Relaxed crystal structures

Ti10HgPbSb4 (I422), relaxed in r2SCAN:
{"group": "I422", "cell": {"a": 10.526, "c": 5.42}, "sites": [["Ti", "4c", 0, 0.5, 0], ["Ti", "16k", 0.0779, 0.231, 0.2482], ["Hg", "2a", 0, 0, 0], ["Pb", "2b", 0, 0, 0.5], ["Sb", "8j", 0.1636, 0.6636, 0.25]]}

Ti5Mo3 (C2/m), relaxed in r2SCAN:
{"group": "C2/m", "cell": {"a": 10.161, "b": 3.191, "c": 9.061, "beta": 117.3}, "sites": [["Mo", "2a", 0, 0, 0], ["Mo", "4i", 0.2527, 0, 0.3865], ["Ti", "2c", 0, 0, 0.5], ["Ti", "4i", 0.508, 0, 0.2386], ["Ti", "4i", 0.7399, 0, 0.1335]]}

Ti5Mo3 (R-3m), relaxed in r2SCAN:
{"group": "R-3m", "cell": {"a": 4.481, "c": 22.336}, "sites": [["Ti", "3a", 0, 0, 0], ["Ti", "6c", 0, 0, 0.1291], ["Ti", "6c", 0, 0, 0.2597], ["Mo", "3b", 0, 0, 0.5], ["Mo", "6c", 0, 0, 0.3805]]}
